Relaxed point defects in Ag3Sn2Ge3P6 (I-43m)

Each is one defect in a periodic cell, named by the atoms that it adds and removes. Nearby atoms may have rearranged, and its site needn't be the most stable one. Unless it was free, the lattice is the bulk crystal's, which may come from another functional.

One interstitial O atom (Ag12Ge12OP24Sn8, charge -2), loosely relaxed in r2SCAN:
57
Lattice="0 0 -10.5423 0 10.5423 0 10.5423 0 0" pbc="T T T"
Ge 2.537 5.347 -10.478
Ge 7.855 5.27 -10.509
Ge 5.272 7.907 -10.497
Ag 10.517 8.476 -10.54
Ge 5.289 2.581 -10.305
P 9.226 3.847 -9.248
P 3.859 9.246 -9.213
P 6.962 1.111 -9.112
P 3.84 4.025 -9.134
P 6.621 6.645 -9.061
P 1.26 6.764 -9.13
O 8.146 10.539 -8.807
Ag 0.187 0.121 -8.547
Sn 2.167 2.223 -8.322
Sn 8.506 8.361 -8.305
Ge 10.502 5.258 -7.877
Ge 5.309 10.531 -7.883
Sn 7.456 3.07 -7.448
Sn 3.098 7.502 -7.408
Ag 5.195 5.261 -7.349
P 1.262 9.238 -6.664
P 9.268 1.336 -6.621
P 3.941 1.373 -6.601
P 1.361 3.946 -6.545
P 9.099 6.458 -6.472
P 6.587 9.075 -6.535
Ge 2.597 0.017 -5.261
Ag 5.197 3.158 -5.267
Ag 7.219 5.148 -5.303
Ag 3.17 5.254 -5.257
Ag 5.252 7.277 -5.261
Ge 10.522 7.855 -5.268
Ge 7.895 10.536 -5.27
Ge 10.497 2.663 -5.199
P 3.943 9.156 -3.968
P 6.609 1.433 -3.91
P 9.094 3.986 -3.909
P 1.417 6.615 -3.89
P 9.222 9.2 -3.884
P 1.38 1.418 -3.827
Ag 5.247 5.262 -3.242
Sn 7.424 7.447 -3.094
Sn 3.141 3.156 -2.979
Ge 5.232 0.032 -2.625
Ge 10.503 5.298 -2.606
Sn 2.231 8.378 -2.153
Ag 0.184 10.443 -2.224
Sn 8.293 2.282 -2.098
P 3.942 6.575 -1.359
P 6.63 9.216 -1.351
P 3.879 1.35 -1.26
P 1.271 3.91 -1.281
P 6.461 3.969 -1.312
P 9.173 6.681 -1.29
Ag 8.616 10.526 -0.544
Ag 0.026 1.991 -0.128
Ag 2.074 10.508 -0.077

One interstitial O atom (Ag12Ge12OP24Sn8), loosely relaxed in r2SCAN:
57
Lattice="0 0 -10.5423 0 10.5423 0 10.5423 0 0" pbc="T T T"
Ge 5.302 7.881 -10.538
Ag 2.059 10.524 -10.488
Ag 8.468 10.473 -10.509
Ag 10.533 8.373 -10.434
P 9.261 3.854 -9.252
P 6.715 1.354 -9.232
P 3.937 3.909 -9.151
P 1.408 6.673 -9.174
P 3.906 9.231 -9.244
P 6.649 6.612 -9.106
Ag 10.541 10.531 -8.511
Sn 2.198 2.131 -8.335
Sn 8.415 8.371 -8.312
Ge 5.317 0.001 -7.92
Ge 0.034 5.263 -7.917
Sn 7.416 3.149 -7.501
Ag 5.219 5.25 -7.391
Sn 3.155 7.505 -7.419
P 9.148 1.339 -6.797
P 1.325 9.241 -6.674
P 3.987 1.372 -6.584
P 1.421 3.922 -6.575
P 9.167 6.566 -6.575
P 6.609 9.137 -6.563
Ge 10.239 2.864 -5.459
Ge 7.939 0.035 -5.269
Ag 5.273 3.181 -5.289
Ag 3.204 5.247 -5.274
Ag 7.198 5.342 -5.341
Ag 5.224 7.298 -5.324
Ge 0.032 7.908 -5.263
Ge 2.702 10.489 -5.242
O 0.177 1.648 -4.151
P 9.001 4.157 -4.006
P 6.677 1.452 -3.9
P 1.471 6.638 -3.92
P 4.052 9.098 -3.947
P 9.264 9.25 -3.873
P 1.556 1.099 -3.544
Ag 5.266 5.263 -3.254
Sn 7.491 7.47 -3.092
Sn 3.174 3.093 -3.048
Ge 0.022 5.291 -2.672
Ge 5.334 0.005 -2.631
Sn 8.479 2.288 -2.189
Sn 2.278 8.367 -2.123
Ag 0.041 10.319 -1.911
P 6.588 3.971 -1.41
P 3.996 6.536 -1.395
P 3.914 1.289 -1.291
P 1.3 3.829 -1.344
P 9.255 6.669 -1.318
P 6.704 9.208 -1.307
Ag 10.524 1.983 -0.038
Ge 5.299 2.629 -0.01
Ge 2.634 5.234 -0.014
Ge 7.927 5.273 -0.007

One interstitial Ni atom (Ag12Ge12NiP24Sn8), loosely relaxed in r2SCAN:
57
Lattice="0 0 -10.5423 0 10.5423 0 10.5423 0 0" pbc="T T T"
Ge 2.634 5.27 -10.538
Ge 5.274 7.887 -10.528
P 6.694 1.381 -9.159
P 3.96 3.941 -9.159
P 9.246 3.851 -9.241
P 1.367 6.701 -9.185
P 3.86 9.233 -9.249
P 6.628 6.603 -9.114
Ni 8.767 1.77 -8.771
Ag 0.092 10.445 -8.562
Sn 2.196 2.172 -8.368
Sn 8.41 8.371 -8.347
Ge 0.011 5.26 -7.919
Ge 5.29 10.527 -7.92
Sn 3.129 7.497 -7.429
Sn 7.389 3.259 -7.281
Ag 5.213 5.292 -7.347
P 9.246 1.299 -6.69
P 1.31 9.233 -6.682
P 3.962 1.383 -6.602
P 1.402 3.94 -6.603
P 9.137 6.549 -6.581
P 6.581 9.107 -6.596
Ge 2.636 0.004 -5.271
Ge 0.011 2.623 -5.283
Ag 3.169 5.262 -5.278
Ag 5.233 7.302 -5.279
Ge 10.54 7.894 -5.286
Ge 7.896 10.539 -5.303
Ag 5.214 3.195 -5.25
Ag 7.268 5.334 -5.208
P 9.138 3.961 -3.993
P 3.972 9.131 -3.978
P 6.628 1.426 -3.938
P 1.417 6.622 -3.921
P 9.21 9.211 -3.898
P 1.366 1.356 -3.841
Ag 5.234 5.263 -3.24
Sn 7.453 7.458 -3.084
Sn 3.13 3.111 -3.046
Ge 5.275 0.012 -2.654
Ge 10.54 5.257 -2.647
Sn 8.409 2.196 -2.171
Sn 2.228 8.374 -2.166
Ag 0.007 10.488 -2.132
P 6.58 3.946 -1.431
P 3.973 6.563 -1.41
P 3.862 1.292 -1.309
P 1.31 3.858 -1.311
P 9.211 6.644 -1.33
P 6.653 9.217 -1.323
Ag 0.085 1.984 -0.104
Ag 0.009 8.411 -0.053
Ag 2.056 10.472 -0.075
Ag 8.456 10.457 -0.084
Ge 5.29 2.621 -0.013
Ge 7.898 5.24 -0.001

One interstitial Zn atom (Ag12Ge12P24Sn8Zn, charge +2), loosely relaxed in r2SCAN:
57
Lattice="0 0 -10.5423 0 10.5423 0 10.5423 0 0" pbc="T T T"
Ge 2.626 5.291 -10.54
P 3.853 9.249 -9.256
P 6.642 1.407 -9.159
P 9.159 3.944 -9.18
P 3.956 3.964 -9.161
P 1.347 6.71 -9.193
P 6.594 6.626 -9.121
Zn 9.054 1.596 -8.961
Ag 0.281 10.336 -8.681
Sn 2.199 2.199 -8.371
Sn 8.392 8.376 -8.366
Ge 0.019 5.299 -7.887
Ge 5.262 10.521 -7.903
Sn 3.112 7.511 -7.43
Sn 7.315 3.291 -7.277
Ag 5.186 5.33 -7.341
P 1.298 9.25 -6.674
P 3.956 1.41 -6.607
P 9.153 1.391 -6.615
P 1.418 3.963 -6.609
P 9.111 6.575 -6.592
P 6.562 9.097 -6.609
Ge 2.625 0.032 -5.282
Ge 0.021 2.685 -5.27
Ag 3.149 5.285 -5.28
Ag 5.19 7.331 -5.284
Ge 10.513 7.917 -5.296
Ge 7.83 10.534 -5.292
Ag 5.184 3.227 -5.234
Ag 7.239 5.381 -5.192
P 9.111 3.979 -3.996
P 3.954 9.151 -3.997
P 1.347 1.375 -3.859
P 6.598 1.45 -3.94
P 1.391 6.631 -3.942
P 9.17 9.224 -3.916
Ag 5.194 5.284 -3.233
Sn 3.113 3.138 -3.06
Sn 7.441 7.443 -3.124
Ge 5.255 0.024 -2.672
Ge 10.513 5.276 -2.657
Sn 8.4 2.204 -2.192
Sn 2.228 8.354 -2.214
Ag 0.015 10.448 -2.205
P 6.568 3.958 -1.469
P 3.956 6.572 -1.419
P 6.62 9.187 -1.378
P 3.862 1.314 -1.324
P 1.301 3.898 -1.324
P 9.173 6.653 -1.345
Ag 0.271 1.912 -0.228
Ag 2.165 10.358 -0.227
Ag 8.427 10.392 -0.153
Ag 0.027 8.363 -0.132
Ge 5.267 2.666 -0.046
Ge 7.837 5.275 -0.032
Ge 5.248 7.898 0

One interstitial Zn atom (Ag12Ge12P24Sn8Zn), relaxed in r2SCAN:
57
Lattice="0 0 -10.5423 0 10.5423 0 10.5423 0 0" pbc="T T T"
Ge 7.922 5.201 -10.524
P 9.305 3.807 -9.27
P 3.852 9.157 -9.275
P 6.73 1.283 -9.214
P 3.947 3.84 -9.2
P 1.397 6.67 -9.212
P 6.653 6.579 -9.109
Ag 0.046 10.468 -8.563
Sn 2.157 2.117 -8.388
Sn 8.426 8.368 -8.341
Ge 5.304 10.43 -7.994
Ge 0.065 5.244 -7.942
Zn 5.485 2.853 -7.598
Sn 3.135 7.45 -7.424
Ag 5.286 5.437 -7.226
Sn 7.92 3.435 -7.076
P 9.297 1.235 -6.693
P 3.932 1.275 -6.67
P 1.315 9.182 -6.684
P 1.435 3.902 -6.596
P 9.163 6.522 -6.613
P 6.604 9.077 -6.597
Ge 0.059 2.56 -5.257
Ag 3.184 5.248 -5.253
Ge 0.002 7.861 -5.289
Ge 2.629 10.452 -5.26
Ge 7.912 10.522 -5.302
Ag 5.271 7.349 -5.204
Ag 7.381 5.44 -5.079
Ag 5.301 3.3 -5.032
P 9.158 3.895 -3.982
P 3.961 9.078 -3.963
P 6.648 1.399 -3.921
P 1.409 6.593 -3.904
P 9.225 9.19 -3.899
P 1.394 1.291 -3.83
Ag 5.283 5.337 -3.158
Sn 3.137 3.077 -3.053
Sn 7.513 7.436 -3.073
Ge 5.281 10.498 -2.663
Ge -0.001 5.211 -2.637
Sn 8.424 2.169 -2.133
Sn 2.222 8.349 -2.146
Ag 10.539 10.468 -2.113
P 6.602 3.912 -1.423
P 3.961 6.535 -1.418
P 3.859 1.234 -1.339
P 1.318 3.815 -1.319
P 9.226 6.61 -1.316
P 6.664 9.173 -1.327
Ge 5.31 2.519 -0.058
Ag 2.049 10.434 -0.074
Ag 0.045 1.939 -0.041
Ge 2.636 5.233 -0.041
Ge 5.28 7.837 -0.002
Ag 0.003 8.393 -0.038
Ag 8.485 10.47 -0.033

One interstitial Zn atom (Ag12Ge12P24Sn8Zn, charge -2), loosely relaxed in r2SCAN:
57
Lattice="0 0 -10.5423 0 10.5423 0 10.5423 0 0" pbc="T T T"
Ag 1.945 0.329 -10.486
Ge 5.313 2.57 -10.502
Ag 10.509 8.485 -10.482
P 3.473 8.996 -9.816
P 6.482 0.977 -9.314
P 9.115 3.839 -9.221
P 1.32 6.625 -9.211
P 4.008 3.947 -9.115
P 6.619 6.692 -9.147
Ag 10.49 0.04 -8.477
Sn 2.21 2.222 -8.364
Sn 8.361 8.466 -8.252
Ge 4.856 10.032 -8.214
Ge 10.502 5.238 -7.936
Sn 3.18 7.531 -7.559
Ag 5.299 5.369 -7.323
Zn 6.437 1.281 -6.955
Sn 7.713 3.554 -7.026
P 3.918 1.206 -6.737
P 1.349 9.234 -6.71
P 9.272 1.357 -6.619
P 1.4 3.959 -6.612
P 9.169 6.608 -6.566
P 6.611 9.338 -6.523
Ag 5.316 3.205 -5.33
Ag 3.245 5.263 -5.341
Ge 0.101 7.875 -5.283
Ge 2.64 10.5 -5.264
Ge 0.059 2.638 -5.234
Ag 5.314 7.386 -5.244
Ag 7.417 5.493 -5.079
Ge 8.15 10.44 -5.144
P 1.502 6.547 -3.963
P 6.723 1.397 -3.936
P 9.176 3.957 -3.923
P 3.954 9.113 -3.931
P 1.403 1.345 -3.822
P 9.462 9.145 -3.715
Ag 5.276 5.185 -3.301
Sn 3.141 3.131 -3.073
Sn 7.583 7.474 -3.13
Ge 5.297 0.016 -2.676
Ge 0.057 5.262 -2.631
Sn 8.396 2.224 -2.099
Sn 2.192 8.344 -2.09
Ag 0.09 0.006 -1.998
P 3.966 6.42 -1.538
P 6.564 3.949 -1.387
P 6.681 9.18 -1.402
P 3.885 1.341 -1.348
P 1.32 3.828 -1.295
P 9.238 6.663 -1.321
Ge 5.237 7.816 -0.168
Ag 10.393 2.133 -0.005
Ge 2.677 5.22 -0.008
Ge 7.887 5.284 -0.007
Ag 8.475 10.516 -0.025

One interstitial Zn atom (Ag12Ge12P24Sn8Zn, charge -1, atomic moments summing to 0.6 μB), loosely relaxed in r2SCAN:
57
Lattice="0 0 -10.5423 0 10.5423 0 10.5423 0 0" pbc="T T T"
Ag 1.939 0.317 -10.518
Ge 5.306 2.586 -10.51
Ge 7.882 5.285 -10.54
Ag 10.516 8.496 -10.498
P 3.484 9.007 -9.779
P 6.517 1.05 -9.288
P 9.139 3.858 -9.213
P 1.333 6.652 -9.21
P 3.995 3.945 -9.119
P 6.616 6.696 -9.136
Ag 10.493 0.05 -8.495
Sn 2.2 2.219 -8.372
Sn 8.361 8.481 -8.274
Ge 4.9 10.078 -8.232
Ge 10.525 5.263 -7.936
Sn 3.172 7.53 -7.546
Ag 5.302 5.357 -7.325
Sn 7.684 3.517 -7.089
Zn 6.425 1.241 -6.903
P 3.912 1.223 -6.736
P 1.328 9.234 -6.708
P 9.273 1.343 -6.617
P 1.4 3.959 -6.613
P 9.166 6.626 -6.591
P 6.611 9.321 -6.529
Ag 5.317 3.19 -5.306
Ag 3.241 5.243 -5.331
Ge 0.108 7.86 -5.271
Ge 2.635 10.503 -5.264
Ge 0.053 2.641 -5.234
Ag 5.302 7.383 -5.247
Ag 7.407 5.48 -5.12
Ge 8.159 10.408 -5.141
P 6.728 1.366 -3.927
P 9.172 3.962 -3.928
P 1.514 6.548 -3.947
P 3.947 9.111 -3.931
P 1.397 1.347 -3.827
P 9.466 9.126 -3.707
Ag 5.273 5.188 -3.3
Sn 3.142 3.118 -3.071
Sn 7.586 7.452 -3.117
Ge 5.294 0.002 -2.671
Ge 0.061 5.264 -2.625
Sn 8.395 2.234 -2.109
Sn 2.199 8.355 -2.079
Ag 0.07 0.02 -2.017
P 3.969 6.432 -1.533
P 6.566 3.956 -1.394
P 6.678 9.167 -1.401
P 3.89 1.33 -1.343
P 1.322 3.826 -1.292
P 9.245 6.656 -1.301
Ge 5.24 7.814 -0.154
Ag 10.387 2.128 -0.009
Ge 2.669 5.238 -0.006
Ag 8.454 10.514 -0.04

One interstitial Zn atom (Ag12Ge12P24Sn8Zn, charge +1, atomic moments summing to 0.6 μB), loosely relaxed in r2SCAN:
57
Lattice="0 0 -10.5423 0 10.5423 0 10.5423 0 0" pbc="T T T"
Ge 5.3 7.862 -10.533
P 9.408 3.842 -9.346
P 3.892 9.211 -9.252
P 6.742 1.348 -9.154
P 3.925 3.888 -9.189
P 1.384 6.716 -9.206
P 6.672 6.589 -9.112
Ag 0.045 10.426 -8.594
Sn 2.164 2.125 -8.377
Sn 8.435 8.354 -8.319
Ge 0.078 5.266 -7.927
Ge 5.317 10.471 -7.91
Zn 5.385 2.995 -7.522
Sn 7.954 3.149 -7.353
Sn 3.128 7.498 -7.432
Ag 5.145 5.532 -7.332
P 9.406 1.155 -6.658
P 1.314 9.185 -6.657
P 3.93 1.318 -6.614
P 1.446 3.912 -6.593
P 9.137 6.491 -6.595
P 6.616 9.075 -6.573
Ag 7.251 5.199 -5.297
Ge 0.001 7.82 -5.278
Ge 7.935 10.499 -5.277
Ge 0.077 2.579 -5.239
Ag 3.195 5.26 -5.244
Ag 5.316 7.327 -5.183
Ge 2.627 10.463 -5.216
Ag 5.139 3.157 -4.982
P 9.139 3.908 -4.009
P 6.671 1.388 -3.911
P 1.443 6.596 -3.904
P 3.979 9.09 -3.944
P 9.221 9.146 -3.885
P 1.384 1.298 -3.791
Ag 5.304 5.299 -3.175
Sn 7.454 7.42 -3.082
Sn 3.128 3.069 -3.005
Ge 0.001 5.225 -2.677
Ge 5.301 10.507 -2.639
Sn 8.435 2.185 -2.148
Sn 2.239 8.365 -2.139
Ag 10.535 10.446 -2.115
P 6.614 3.927 -1.423
P 3.98 6.56 -1.412
P 9.218 6.616 -1.354
P 3.89 1.247 -1.293
P 1.316 3.844 -1.317
P 6.684 9.189 -1.311
Ag 0.048 1.909 -0.077
Ag 10.534 8.39 -0.06
Ag 2.058 10.44 -0.06
Ge 5.312 2.588 -0.03
Ge 7.934 5.222 0
Ge 2.624 5.291 -0.042
Ag 8.475 10.482 -0.024

One interstitial B atom (Ag12BGe12P24Sn8, charge +3), loosely relaxed in r2SCAN:
57
Lattice="0 0 -10.5423 0 10.5423 0 10.5423 0 0" pbc="T T T"
Ge 5.359 2.587 -10.513
Ge 7.87 5.133 -10.501
Ge 2.638 5.204 -10.533
Ge 5.268 7.851 -10.536
P 6.884 1.284 -9.217
P 9.193 3.624 -9.221
P 1.305 6.596 -9.2
P 3.906 9.229 -9.241
P 3.969 3.88 -9.132
P 6.636 6.576 -9.106
Ag 0.061 10.459 -8.562
Sn 2.216 2.115 -8.38
Sn 8.428 8.344 -8.348
B 8.04 2.434 -8.073
Ge 10.501 5.136 -7.911
Ge 5.358 10.53 -7.915
Sn 3.053 7.478 -7.477
Ag 5.009 5.493 -7.401
P 9.189 1.283 -6.877
Sn 6.969 3.785 -6.735
P 1.307 9.181 -6.695
P 3.973 1.37 -6.618
P 1.416 3.88 -6.622
P 9.114 6.512 -6.613
P 6.582 9.065 -6.605
Ge 7.869 -0.001 -5.368
Ge 10.498 2.594 -5.366
Ge 10.525 7.856 -5.292
Ge 2.642 10.507 -5.299
Ag 3.081 5.266 -5.241
Ag 5.164 7.385 -5.242
Ag 5.018 3.112 -5.015
Ag 7.338 5.588 -4.881
P 9.119 3.892 -3.983
P 1.302 1.299 -3.912
P 6.636 1.397 -3.927
P 1.38 6.605 -3.899
P 3.917 9.122 -3.938
P 9.219 9.239 -3.935
Ag 5.131 5.235 -3.107
Sn 3.054 3.018 -3.031
Sn 7.546 7.488 -3.018
Ge 5.268 10.51 -2.654
Ge 10.53 5.211 -2.642
Sn 8.427 2.151 -2.161
Sn 2.17 8.361 -2.142
Ag 0.03 10.465 -2.12
P 6.582 3.898 -1.438
P 3.913 6.565 -1.376
P 3.908 1.262 -1.274
P 1.313 3.806 -1.323
P 9.217 6.566 -1.263
P 6.66 9.172 -1.332
Ag 0.053 1.944 -0.059
Ag 8.518 10.435 -0.071
Ag 0.025 8.383 -0.03
Ag 2.073 10.457 -0.048

One interstitial B atom (Ag12BGe12P24Sn8, charge +1), loosely relaxed in r2SCAN:
57
Lattice="0 0 -10.5423 0 10.5423 0 10.5423 0 0" pbc="T T T"
Ge 5.354 2.586 -10.516
Ge 7.872 5.126 -10.507
Ge 2.624 5.192 -10.539
Ge 5.276 7.835 -10.516
P 9.215 3.573 -9.28
P 6.891 1.263 -9.243
P 1.271 6.57 -9.193
P 3.915 9.216 -9.225
P 3.962 3.889 -9.148
P 6.617 6.519 -9.081
Ag 0.106 10.47 -8.549
Sn 2.234 2.115 -8.365
Sn 8.437 8.247 -8.277
B 8.021 2.437 -8.108
Ge 10.467 5.091 -7.907
Ge 5.368 10.531 -7.912
Sn 3.036 7.465 -7.473
Ag 4.925 5.442 -7.353
P 9.173 1.292 -6.906
Sn 7.125 3.959 -6.801
P 1.362 9.212 -6.684
P 4.034 1.412 -6.616
P 1.41 3.89 -6.611
P 6.574 9.063 -6.586
P 9.05 6.341 -6.53
Ge 7.857 0.021 -5.369
Ge 10.486 2.601 -5.386
Ge 10.487 7.867 -5.368
Ge 2.701 10.525 -5.339
Ag 3.038 5.281 -5.196
Ag 5.17 7.356 -5.229
Ag 5.074 3.215 -5.107
Ag 7.244 5.533 -4.708
P 6.625 1.436 -3.955
P 9.136 3.923 -3.998
P 1.31 1.288 -3.949
P 1.343 6.65 -3.904
P 3.948 9.138 -3.95
P 9.212 9.247 -3.945
Sn 3.053 3.029 -3.068
Ag 5.049 5.199 -3.049
Sn 7.529 7.525 -3.008
Ge 5.286 10.532 -2.657
Ge 10.526 5.228 -2.647
Sn 8.432 2.152 -2.185
Sn 2.184 8.382 -2.167
Ag 0.012 10.456 -2.124
P 6.578 3.894 -1.442
P 3.895 6.575 -1.358
P 3.903 1.278 -1.292
P 1.319 3.817 -1.342
P 9.209 6.582 -1.264
P 6.661 9.195 -1.297
Ag 0.122 1.918 -0.064
Ag 2.095 10.415 -0.072
Ag 0.005 8.387 -0.018
Ag 8.559 10.439 -0.041

One interstitial B atom (Ag12BGe12P24Sn8, charge +2, atomic moments summing to 0.6 μB), relaxed in r2SCAN:
57
Lattice="0 0 -10.5423 0 10.5423 0 10.5423 0 0" pbc="T T T"
Ge 5.36 2.589 -10.509
Ge 7.863 5.131 -10.493
Ge 2.648 5.191 -10.539
Ge 5.274 7.84 -10.528
P 6.892 1.28 -9.223
P 9.19 3.613 -9.221
P 1.298 6.58 -9.206
P 3.911 9.222 -9.236
P 3.975 3.884 -9.132
P 6.628 6.557 -9.085
Ag 0.075 10.452 -8.57
Sn 2.218 2.119 -8.377
Sn 8.419 8.329 -8.338
B 8.032 2.438 -8.064
Ge 10.49 5.132 -7.9
Ge 5.361 10.533 -7.916
Sn 3.047 7.468 -7.475
Ag 4.983 5.475 -7.378
P 9.192 1.278 -6.892
Sn 6.965 3.786 -6.709
P 1.314 9.182 -6.69
P 3.976 1.364 -6.617
P 1.414 3.889 -6.617
P 9.119 6.504 -6.586
P 6.573 9.065 -6.597
Ge 7.864 0.007 -5.373
Ge 10.493 2.6 -5.377
Ge 10.528 7.861 -5.294
Ge 2.645 10.504 -5.309
Ag 3.065 5.276 -5.226
Ag 5.167 7.376 -5.239
Ag 4.977 3.118 -5.029
Ag 7.369 5.617 -4.888
P 9.122 3.918 -4.007
P 1.293 1.294 -3.922
P 6.629 1.416 -3.947
P 1.374 6.616 -3.885
P 3.928 9.127 -3.948
P 9.213 9.242 -3.938
Ag 5.16 5.251 -3.13
Sn 3.046 3.018 -3.037
Sn 7.536 7.488 -3.013
Ge 5.274 10.518 -2.662
Ge 10.528 5.207 -2.641
Sn 8.421 2.17 -2.179
Sn 2.197 8.36 -2.137
Ag 0.022 10.462 -2.121
P 6.572 3.906 -1.435
P 3.93 6.55 -1.375
P 3.911 1.266 -1.277
P 1.318 3.81 -1.321
P 9.212 6.563 -1.26
P 6.658 9.179 -1.324
Ag 0.07 1.937 -0.056
Ag 2.079 10.442 -0.062
Ag 8.531 10.438 -0.069
Ag 0.021 8.38 -0.038

One interstitial Fe atom (Ag12FeGe12P24Sn8, charge +2, atomic moments summing to 3.5 μB), loosely relaxed in r2SCAN:
57
Lattice="0 0 -10.5423 0 10.5423 0 10.5423 0 0" pbc="T T T"
Ge 7.897 5.237 -10.534
Ge 5.239 7.895 -10.533
P 6.704 1.34 -9.203
P 9.234 3.839 -9.23
P 3.946 3.944 -9.162
P 1.342 6.703 -9.203
P 3.842 9.231 -9.229
P 6.592 6.591 -9.118
Ag 0.109 0.107 -8.638
Sn 8.367 8.363 -8.578
Sn 2.199 2.201 -8.343
Ge 10.531 5.28 -7.924
Ge 5.281 10.529 -7.923
Sn 7.477 3.088 -7.427
Ag 5.25 5.249 -7.357
Sn 3.091 7.476 -7.426
P 9.246 1.287 -6.655
P 1.286 9.244 -6.655
P 3.961 1.393 -6.602
P 1.394 3.961 -6.601
P 9.12 6.602 -6.601
P 6.606 9.12 -6.6
Fe 9.421 9.42 -6.462
Ge 2.634 0.024 -5.259
Ge 0.026 2.633 -5.258
Ag 5.266 3.188 -5.292
Ag 3.19 5.267 -5.292
Ag 7.316 5.268 -5.303
Ag 5.272 7.315 -5.302
Ge 7.777 0.049 -5.187
Ge 0.048 7.775 -5.187
P 9.132 3.964 -3.984
P 3.966 9.13 -3.984
P 1.487 6.574 -3.851
P 1.378 1.376 -3.825
P 6.576 1.488 -3.849
P 9.19 9.189 -3.847
Ag 5.284 5.282 -3.253
Sn 3.144 3.141 -3.068
Sn 7.432 7.433 -3.08
Ge 5.243 -0.001 -2.624
Ge 0 5.24 -2.623
Ag 0.009 0.008 -2.108
Sn 8.408 2.236 -2.14
Sn 2.236 8.405 -2.141
P 6.571 3.964 -1.42
P 3.965 6.569 -1.42
P 3.854 1.326 -1.313
P 1.329 3.852 -1.313
P 9.2 6.64 -1.33
P 6.641 9.201 -1.328
Ag 2.079 0.007 -0.058
Ag 8.461 0.019 -0.063
Ag 0.009 2.077 -0.058
Ag 0.02 8.458 -0.064
Ge 5.284 2.627 -0.008
Ge 2.63 5.281 -0.007

One interstitial Fe atom (Ag12FeGe12P24Sn8, atomic moments summing to 2.1 μB), loosely relaxed in r2SCAN:
57
Lattice="0 0 -10.5423 0 10.5423 0 10.5423 0 0" pbc="T T T"
Ge 5.288 2.626 -10.54
Ge 2.628 5.285 -10.54
Ge 7.906 5.25 -10.535
Ge 5.251 7.905 -10.534
P 6.715 1.346 -9.194
P 9.253 3.848 -9.237
P 3.938 3.937 -9.159
P 1.348 6.715 -9.195
P 3.849 9.253 -9.238
P 6.58 6.581 -9.114
Ag 0.051 0.046 -8.653
Sn 8.36 8.36 -8.58
Sn 2.186 2.187 -8.32
Ge 10.525 5.311 -7.907
Ge 5.311 10.523 -7.904
Sn 7.505 3.1 -7.417
Ag 5.232 5.231 -7.356
Sn 3.104 7.503 -7.418
P 9.251 1.301 -6.656
P 1.301 9.247 -6.659
P 3.98 1.395 -6.595
P 1.396 3.982 -6.594
P 9.121 6.619 -6.57
P 6.62 9.118 -6.57
Fe 9.328 9.331 -6.468
Ge 2.645 0.018 -5.269
Ge 0.021 2.646 -5.267
Ag 5.258 3.191 -5.289
Ag 3.194 5.258 -5.292
Ag 7.299 5.266 -5.333
Ag 5.272 7.295 -5.333
Ge 7.826 0.052 -5.188
Ge 0.056 7.824 -5.191
P 9.134 3.98 -3.987
P 3.981 9.13 -3.99
P 6.589 1.483 -3.858
P 1.483 6.585 -3.856
P 1.37 1.368 -3.844
P 9.197 9.194 -3.819
Ag 5.303 5.302 -3.296
Sn 3.138 3.134 -3.052
Sn 7.44 7.443 -3.09
Ge -0.001 5.252 -2.622
Ge 5.254 10.539 -2.627
Sn 8.4 2.249 -2.139
Sn 2.248 8.396 -2.14
Ag 10.538 10.538 -2.116
P 6.563 3.978 -1.415
P 3.98 6.562 -1.415
P 3.859 1.309 -1.3
P 1.311 3.854 -1.298
P 9.205 6.655 -1.331
P 6.653 9.207 -1.33
Ag 10.537 2.037 -0.073
Ag 0 8.452 -0.07
Ag 2.037 10.539 -0.075
Ag 8.456 10.541 -0.073

One interstitial Fe atom (Ag12FeGe12P24Sn8, charge -2), loosely relaxed in r2SCAN:
57
Lattice="0 0 -10.5423 0 10.5423 0 10.5423 0 0" pbc="T T T"
Ge 5.301 2.599 -10.523
Ge 7.914 5.227 -10.515
Ge 2.635 5.258 -10.525
Ge 5.269 7.901 -10.515
P 9.3 3.793 -9.288
P 1.364 6.691 -9.169
P 3.844 9.235 -9.232
P 6.765 1.394 -9.148
P 3.966 3.935 -9.14
P 6.621 6.605 -9.105
Fe 8.753 1.808 -8.733
Ag 0.12 10.433 -8.597
Sn 2.176 2.182 -8.36
Sn 8.409 8.404 -8.369
Ge 5.301 0.018 -7.941
Ge 10.505 5.247 -7.925
Sn 3.137 7.495 -7.425
Ag 5.233 5.275 -7.343
Sn 7.389 3.3 -7.24
P 9.299 1.254 -6.748
P 1.313 9.228 -6.673
P 3.966 1.403 -6.608
P 1.363 3.949 -6.594
P 9.114 6.563 -6.587
P 6.578 9.136 -6.603
Ge 2.638 0.017 -5.282
Ge 7.911 0.027 -5.315
Ge 10.505 2.617 -5.294
Ag 5.233 3.199 -5.267
Ag 3.167 5.266 -5.276
Ag 5.241 7.301 -5.284
Ge 10.514 7.908 -5.29
Ag 7.295 5.327 -5.215
P 9.114 3.955 -3.978
P 3.974 9.142 -3.979
P 1.363 1.372 -3.852
P 6.622 1.438 -3.934
P 1.389 6.619 -3.923
P 9.184 9.208 -3.887
Ag 5.242 5.259 -3.241
Sn 7.424 7.455 -3.086
Sn 3.137 3.115 -3.049
Ge 5.268 0.027 -2.641
Ge 10.514 5.252 -2.633
Sn 2.229 8.359 -2.181
Ag 0.016 10.469 -2.15
Sn 8.409 2.175 -2.137
P 6.577 3.94 -1.403
P 3.974 6.561 -1.397
P 3.843 1.31 -1.307
P 1.313 3.866 -1.316
P 9.185 6.656 -1.335
P 6.657 9.219 -1.324
Ag 0.118 1.943 -0.112
Ag 0.017 8.392 -0.072
Ag 2.076 10.433 -0.109
Ag 8.455 10.448 -0.091
